Relaxed structures from a DFT study of Nb at the (10-12)[1-210] symmetric tilt grain boundary in hcp Ru

They can include metastable forms and reference structures, such as a clean host or a free molecule. Learned potentials proposed many of the starting structures, and made any amorphous part.

A slab (NbRu127), relaxed in r2SCAN with the first 24 atoms held:
128
Lattice="5.4082 6.3328 0 -5.4082 6.3328 0 0 0 37.48" pbc="T T F"
Ru -1.355 2.979 18.369
Ru 1.349 2.979 18.369
Ru -1.355 9.312 18.369
Ru 1.349 9.312 18.369
Ru -4.059 5.704 19.002
Ru -1.355 5.704 19.002
Ru 1.349 5.704 19.002
Ru 4.053 5.704 19.002
Ru -0.003 1.263 20.306
Ru -2.707 3.853 20.322
Ru -0.003 3.853 20.322
Ru 2.701 3.853 20.322
Ru -2.707 7.596 20.306
Ru -0.003 7.596 20.306
Ru 2.701 7.596 20.306
Ru -0.003 10.186 20.322
Ru -4.059 5.711 21.623
Ru -1.355 5.711 21.623
Ru 1.349 5.712 21.623
Ru 4.053 5.711 21.623
Ru -1.355 2.977 22.276
Ru 1.349 2.977 22.276
Ru -1.355 9.31 22.276
Ru 1.349 9.31 22.276
Ru -4.061 6.788 6.489
Ru -1.357 6.788 6.489
Ru 1.347 6.788 6.489
Ru 4.051 6.788 6.489
Ru -0.003 2.442 7.445
Ru -2.707 8.774 7.445
Ru -0.003 8.774 7.445
Ru 2.701 8.774 7.445
Ru -2.708 5.088 7.913
Ru -0.004 5.088 7.913
Ru 2.7 5.088 7.913
Ru -0.004 11.421 7.913
Ru -4.06 7.074 8.949
Ru -1.356 7.074 8.949
Ru 1.348 7.074 8.949
Ru 4.052 7.074 8.949
Ru -1.355 3.338 9.514
Ru 1.349 3.338 9.514
Ru -1.355 9.67 9.514
Ru 1.349 9.67 9.514
Ru -2.708 5.332 10.544
Ru -0.003 5.332 10.544
Ru 2.701 5.332 10.544
Ru -0.004 11.665 10.545
Ru -0.003 1.601 11.074
Ru -2.707 7.933 11.074
Ru -0.003 7.933 11.074
Ru 2.701 7.933 11.074
Ru -1.356 3.617 12.139
Ru 1.348 3.617 12.139
Ru -1.356 9.95 12.139
Ru 1.348 9.95 12.139
Ru -4.06 6.199 12.645
Ru -1.356 6.199 12.644
Ru 1.348 6.199 12.644
Ru 4.053 6.199 12.644
Ru -0.004 1.875 13.699
Ru -2.708 8.208 13.699
Ru -0.004 8.208 13.699
Ru 2.7 8.208 13.699
Ru -2.708 4.47 14.234
Ru -0.004 4.47 14.234
Ru 2.701 4.47 14.234
Ru -0.004 10.802 14.234
Ru -4.06 6.485 15.285
Ru -1.356 6.485 15.285
Ru 1.348 6.485 15.285
Ru 4.053 6.485 15.286
Ru -1.356 2.741 15.786
Ru 1.349 2.741 15.786
Ru -1.355 9.073 15.786
Ru 1.348 9.074 15.786
Ru -2.707 4.73 16.862
Ru -0.002 4.73 16.862
Ru 2.702 4.731 16.862
Ru -0.002 11.063 16.862
Ru -0.003 0.982 17.398
Ru -2.708 7.314 17.398
Ru -0.003 7.314 17.398
Ru 2.701 7.314 17.398
Ru -0.002 0.978 23.235
Ru -2.706 7.314 23.236
Ru -0.004 7.314 23.236
Ru 2.7 7.311 23.235
Ru -2.705 4.728 23.767
Ru -0.004 4.728 23.767
Ru 2.702 4.728 23.765
Ru -0.002 11.061 23.765
Ru -1.355 2.735 24.867
Ru 1.348 2.738 24.862
Ru -1.355 9.072 24.86
Ru 1.35 9.071 24.862
Ru -4.057 6.485 25.331
Ru -1.354 6.487 25.337
Ru 1.348 6.485 25.33
Ru 4.054 6.49 25.341
Ru -2.71 4.467 26.396
Ru 0.001 4.467 26.397
Ru 2.694 4.486 26.393
Ru 0.005 10.818 26.393
Ru -0.003 1.855 26.948
Ru -2.706 8.202 26.949
Ru -0.003 8.201 26.949
Ru 2.702 8.188 26.948
Ru -4.06 6.198 27.952
Ru -1.354 6.216 27.969
Ru 1.352 6.197 27.952
Ru 4.054 6.189 27.983
Ru -1.355 3.61 28.522
Ru 1.357 3.603 28.546
Ru 1.342 9.936 28.545
Ru -1.355 9.935 28.562
Ru -0.008 1.614 29.577
Ru -2.736 7.931 29.586
Ru 0.03 7.931 29.585
Ru 2.708 7.947 29.577
Ru -2.703 5.321 30.027
Ru -0.005 5.321 30.026
Ru 2.662 5.328 30.04
Ru 0.038 11.66 30.041
Ru -1.355 3.324 30.985
Ru 1.283 3.326 31.009
Ru 1.416 9.658 31.008
Nb -1.356 9.648 31.055

A slab (NbRu127), relaxed in r2SCAN with the first 24 atoms held:
128
Lattice="5.4082 6.3328 0 -5.4082 6.3328 0 0 0 37.48" pbc="T T F"
Ru -1.355 2.979 18.369
Ru 1.349 2.979 18.369
Ru -1.355 9.312 18.369
Ru 1.349 9.312 18.369
Ru -4.059 5.704 19.002
Ru -1.355 5.704 19.002
Ru 1.349 5.704 19.002
Ru 4.053 5.704 19.002
Ru -0.003 1.263 20.306
Ru -2.707 3.853 20.322
Ru -0.003 3.853 20.322
Ru 2.701 3.853 20.322
Ru -2.707 7.596 20.306
Ru -0.003 7.596 20.306
Ru 2.701 7.596 20.306
Ru -0.003 10.186 20.322
Ru -4.059 5.711 21.623
Ru -1.355 5.711 21.623
Ru 1.349 5.712 21.623
Ru 4.053 5.711 21.623
Ru -1.355 2.977 22.276
Ru 1.349 2.977 22.276
Ru -1.355 9.31 22.276
Ru 1.349 9.31 22.276
Ru -4.059 6.786 6.491
Ru -1.355 6.786 6.491
Ru 1.349 6.786 6.491
Ru 4.053 6.786 6.491
Ru -0.001 2.44 7.447
Ru -2.705 8.773 7.447
Ru -0.001 8.773 7.447
Ru 2.703 8.773 7.447
Ru -2.706 5.087 7.915
Ru -0.002 5.087 7.915
Ru 2.702 5.087 7.915
Ru -0.002 11.42 7.915
Ru -4.058 7.073 8.951
Ru -1.354 7.073 8.951
Ru 1.35 7.073 8.951
Ru 4.054 7.073 8.951
Ru -1.354 3.336 9.515
Ru 1.35 3.336 9.515
Ru -1.354 9.669 9.515
Ru 1.35 9.669 9.515
Ru -2.706 5.331 10.546
Ru -0.002 5.331 10.546
Ru 2.702 5.331 10.546
Ru -0.002 11.663 10.546
Ru -0.002 1.599 11.075
Ru -2.706 7.932 11.075
Ru -0.002 7.932 11.075
Ru 2.702 7.932 11.075
Ru -1.354 3.616 12.141
Ru 1.35 3.616 12.141
Ru -1.354 9.949 12.141
Ru 1.35 9.949 12.141
Ru -4.059 6.198 12.645
Ru -1.355 6.198 12.645
Ru 1.35 6.198 12.646
Ru 4.054 6.198 12.646
Ru -0.003 1.874 13.7
Ru -2.707 8.207 13.7
Ru -0.003 8.207 13.7
Ru 2.701 8.207 13.7
Ru -2.707 4.469 14.235
Ru -0.003 4.469 14.235
Ru 2.702 4.469 14.235
Ru -0.003 10.802 14.235
Ru -4.059 6.484 15.286
Ru -1.355 6.484 15.286
Ru 1.349 6.484 15.286
Ru 4.053 6.484 15.286
Ru -1.355 2.74 15.787
Ru 1.349 2.74 15.787
Ru -1.355 9.073 15.787
Ru 1.349 9.073 15.787
Ru -2.706 4.731 16.863
Ru -0.002 4.73 16.863
Ru 2.702 4.731 16.863
Ru -0.002 11.063 16.863
Ru -0.003 0.981 17.398
Ru -2.707 7.314 17.398
Ru -0.003 7.314 17.398
Ru 2.701 7.314 17.399
Ru -0.003 0.981 23.23
Ru -2.707 7.311 23.233
Ru -0.003 7.314 23.229
Ru 2.701 7.308 23.243
Ru -2.707 4.724 23.77
Ru -0.003 4.729 23.768
Ru 2.702 4.725 23.768
Ru -0.002 11.062 23.768
Ru -1.355 2.738 24.86
Ru 1.35 2.742 24.857
Ru -1.355 9.075 24.857
Ru 1.35 9.071 24.86
Ru -4.061 6.489 25.328
Ru -1.352 6.489 25.328
Ru 1.351 6.493 25.334
Ru 4.053 6.493 25.334
Ru -2.707 4.473 26.391
Ru 0.002 4.47 26.398
Ru 2.702 4.472 26.411
Ru -0.008 10.802 26.398
Ru -0.005 1.865 26.945
Ru -2.706 8.201 26.946
Ru 0 8.198 26.945
Ru 2.702 8.179 26.951
Ru -4.055 6.21 27.961
Ru -1.356 6.21 27.96
Ru 1.353 6.19 27.981
Ru 4.052 6.189 27.98
Ru -1.346 3.617 28.509
Ru 1.355 3.585 28.528
Ru -1.36 9.917 28.529
Ru 1.341 9.949 28.509
Ru -0.019 1.596 29.583
Ru 0.017 7.928 29.583
Ru -2.705 7.963 29.579
Ru 2.704 7.996 29.567
Ru -2.706 5.309 30.027
Ru -0.061 5.312 30.031
Ru 0.057 11.645 30.031
Nb 2.702 5.397 30.175
Ru -1.35 3.325 30.986
Ru 1.343 3.313 31.014
Ru -1.346 9.645 31.014
Ru 1.348 9.658 30.986

A slab (NbRu127), relaxed in r2SCAN with the first 24 atoms held:
128
Lattice="5.4082 6.3328 0 -5.4082 6.3328 0 0 0 37.48" pbc="T T F"
Ru -1.355 2.979 18.369
Ru 1.349 2.979 18.369
Ru -1.355 9.312 18.369
Ru 1.349 9.312 18.369
Ru -4.059 5.704 19.002
Ru -1.355 5.704 19.002
Ru 1.349 5.704 19.002
Ru 4.053 5.704 19.002
Ru -0.003 1.263 20.306
Ru -2.707 3.853 20.322
Ru -0.003 3.853 20.322
Ru 2.701 3.853 20.322
Ru -2.707 7.596 20.306
Ru -0.003 7.596 20.306
Ru 2.701 7.596 20.306
Ru -0.003 10.186 20.322
Ru -4.059 5.711 21.623
Ru -1.355 5.711 21.623
Ru 1.349 5.712 21.623
Ru 4.053 5.711 21.623
Ru -1.355 2.977 22.276
Ru 1.349 2.977 22.276
Ru -1.355 9.31 22.276
Ru 1.349 9.31 22.276
Ru 4.071 6.822 6.45
Ru -4.073 6.759 6.482
Ru -1.339 6.759 6.482
Ru 1.333 6.82 6.451
Ru 0.029 2.463 7.444
Ru -2.705 8.701 7.443
Ru 2.704 8.749 7.443
Ru -0.028 8.797 7.444
Nb 2.707 5.001 7.733
Ru -2.703 5.073 7.911
Ru -0.025 5.08 7.924
Ru 0.027 11.412 7.923
Ru 1.348 7.082 8.95
Ru 4.059 7.08 8.949
Ru -4.062 7.067 8.957
Ru -1.347 7.067 8.958
Ru -1.347 3.345 9.518
Ru 1.337 3.323 9.52
Ru -1.338 9.656 9.519
Ru 1.347 9.677 9.519
Ru -2.705 5.319 10.536
Ru 0.008 5.331 10.54
Ru 2.703 5.334 10.534
Ru -0.009 11.664 10.54
Ru 0.002 1.597 11.086
Ru -2.704 7.929 11.078
Ru -0.003 7.93 11.086
Ru 2.704 7.916 11.059
Ru -1.354 3.611 12.139
Ru 1.354 3.618 12.144
Ru 1.352 9.943 12.139
Ru -1.356 9.951 12.144
Ru -4.058 6.194 12.647
Ru -1.353 6.194 12.647
Ru 1.347 6.203 12.652
Ru 4.059 6.203 12.651
Ru -0.003 1.869 13.697
Ru -2.706 8.204 13.7
Ru -0.001 8.202 13.698
Ru 2.702 8.203 13.695
Ru -2.706 4.458 14.225
Ru -0.002 4.467 14.235
Ru 2.702 4.465 14.236
Ru -0.001 10.8 14.235
Ru -4.057 6.484 15.29
Ru -1.355 6.484 15.29
Ru 1.349 6.484 15.288
Ru 4.055 6.483 15.287
Ru -1.355 2.741 15.786
Ru 1.35 2.741 15.786
Ru -1.354 9.073 15.787
Ru 1.35 9.073 15.786
Ru -2.706 4.732 16.862
Ru -0.002 4.73 16.863
Ru 2.702 4.729 16.863
Ru -0.001 11.063 16.863
Ru -0.004 0.981 17.4
Ru -2.707 7.312 17.396
Ru -0.002 7.314 17.4
Ru 2.701 7.313 17.397
Ru -0.003 0.98 23.232
Ru -2.707 7.313 23.232
Ru -0.003 7.313 23.232
Ru 2.701 7.313 23.232
Ru -2.706 4.73 23.767
Ru -0.002 4.73 23.766
Ru 2.702 4.73 23.766
Ru -0.002 11.063 23.767
Ru -1.354 2.742 24.86
Ru 1.35 2.743 24.86
Ru -1.354 9.075 24.86
Ru 1.35 9.075 24.86
Ru -4.058 6.49 25.33
Ru -1.354 6.49 25.33
Ru 1.35 6.49 25.33
Ru 4.054 6.49 25.33
Ru -2.706 4.472 26.396
Ru -0.002 4.472 26.396
Ru 2.702 4.472 26.396
Ru -0.002 10.805 26.396
Ru -0.002 1.861 26.943
Ru -2.706 8.194 26.942
Ru -0.002 8.194 26.943
Ru 2.702 8.194 26.943
Ru -4.057 6.204 27.968
Ru -1.353 6.204 27.968
Ru 1.351 6.204 27.968
Ru 4.055 6.204 27.968
Ru -1.354 3.608 28.525
Ru 1.35 3.608 28.525
Ru -1.354 9.941 28.525
Ru 1.35 9.941 28.525
Ru -0.002 1.622 29.577
Ru -2.706 7.955 29.576
Ru -0.002 7.954 29.577
Ru 2.702 7.955 29.576
Ru -2.705 5.313 30.031
Ru -0.001 5.313 30.031
Ru 2.703 5.313 30.031
Ru -0.001 11.646 30.031
Ru -1.354 3.325 30.985
Ru 1.35 3.325 30.985
Ru -1.354 9.658 30.985
Ru 1.35 9.658 30.985

A slab (NbRu127), relaxed in r2SCAN with the first 24 atoms held:
128
Lattice="5.4082 6.3328 0 -5.4082 6.3328 0 0 0 37.48" pbc="T T F"
Ru -1.355 2.979 18.369
Ru 1.349 2.979 18.369
Ru -1.355 9.312 18.369
Ru 1.349 9.312 18.369
Ru -4.059 5.704 19.002
Ru -1.355 5.704 19.002
Ru 1.349 5.704 19.002
Ru 4.053 5.704 19.002
Ru -0.003 1.263 20.306
Ru -2.707 3.853 20.322
Ru -0.003 3.853 20.322
Ru 2.701 3.853 20.322
Ru -2.707 7.596 20.306
Ru -0.003 7.596 20.306
Ru 2.701 7.596 20.306
Ru -0.003 10.186 20.322
Ru -4.059 5.711 21.623
Ru -1.355 5.711 21.623
Ru 1.349 5.712 21.623
Ru 4.053 5.711 21.623
Ru -1.355 2.977 22.276
Ru 1.349 2.977 22.276
Ru -1.355 9.31 22.276
Ru 1.349 9.31 22.276
Ru -1.353 6.773 6.445
Ru -4.073 6.778 6.472
Ru 1.365 6.777 6.472
Ru 4.055 6.77 6.481
Ru -0.012 2.428 7.444
Ru -2.733 8.777 7.398
Ru 0.029 8.776 7.397
Ru 2.715 8.761 7.444
Ru -2.725 5.061 7.855
Ru 0.022 5.061 7.855
Ru 2.717 5.081 7.909
Ru -0.012 11.414 7.911
Ru -4.078 7.066 8.93
Nb -1.353 7.062 8.909
Ru 1.372 7.065 8.93
Ru 4.055 7.071 8.949
Ru -1.353 3.335 9.513
Ru 1.364 3.317 9.501
Ru 1.34 9.649 9.502
Ru -1.352 9.707 9.511
Ru -2.718 5.303 10.543
Ru 0.011 5.303 10.543
Ru 2.69 5.335 10.546
Ru 0.012 11.668 10.546
Ru -0.001 1.604 11.078
Ru -2.72 7.943 11.095
Ru 0.015 7.943 11.094
Ru 2.703 7.937 11.078
Ru -1.354 3.619 12.138
Ru 1.35 3.618 12.143
Ru -1.354 9.934 12.125
Ru 1.351 9.951 12.142
Ru -4.056 6.193 12.644
Ru -1.354 6.2 12.634
Ru 1.349 6.192 12.644
Ru 4.055 6.193 12.643
Ru -0.002 1.871 13.703
Ru -2.704 8.206 13.709
Ru -0.004 8.206 13.709
Ru 2.702 8.203 13.703
Ru -2.705 4.469 14.238
Ru -0.003 4.469 14.237
Ru 2.705 4.467 14.234
Ru -0.005 10.799 14.234
Ru -4.06 6.485 15.288
Ru -1.355 6.48 15.285
Ru 1.351 6.485 15.288
Ru 4.054 6.481 15.283
Ru -1.355 2.74 15.789
Ru 1.348 2.74 15.788
Ru -1.354 9.073 15.786
Ru 1.35 9.073 15.788
Ru -2.706 4.731 16.864
Ru -0.002 4.731 16.864
Ru 2.702 4.731 16.865
Ru -0.002 11.064 16.865
Ru -0.003 0.982 17.399
Ru -2.707 7.314 17.399
Ru -0.003 7.314 17.399
Ru 2.701 7.315 17.399
Ru -0.003 0.98 23.231
Ru -2.707 7.313 23.231
Ru -0.003 7.313 23.231
Ru 2.701 7.313 23.231
Ru -2.706 4.731 23.766
Ru -0.002 4.731 23.766
Ru 2.702 4.73 23.766
Ru -0.002 11.063 23.767
Ru -1.354 2.743 24.86
Ru 1.35 2.743 24.86
Ru -1.354 9.076 24.86
Ru 1.35 9.076 24.86
Ru -4.058 6.491 25.33
Ru -1.354 6.491 25.33
Ru 1.35 6.491 25.33
Ru 4.054 6.491 25.33
Ru -2.706 4.473 26.396
Ru -0.002 4.473 26.396
Ru 2.702 4.473 26.396
Ru -0.002 10.805 26.396
Ru -0.002 1.862 26.942
Ru -2.706 8.194 26.942
Ru -0.002 8.194 26.942
Ru 2.703 8.194 26.942
Ru -4.057 6.205 27.968
Ru -1.353 6.205 27.968
Ru 1.351 6.205 27.968
Ru 4.055 6.205 27.968
Ru -1.354 3.609 28.525
Ru 1.35 3.609 28.525
Ru -1.354 9.942 28.525
Ru 1.35 9.942 28.525
Ru -0.002 1.623 29.576
Ru -2.706 7.956 29.576
Ru -0.002 7.955 29.576
Ru 2.702 7.955 29.576
Ru -2.705 5.314 30.031
Ru 0 5.314 30.031
Ru 2.704 5.314 30.031
Ru 0 11.647 30.031
Ru -1.354 3.326 30.985
Ru 1.351 3.326 30.985
Ru -1.354 9.659 30.985
Ru 1.351 9.659 30.985
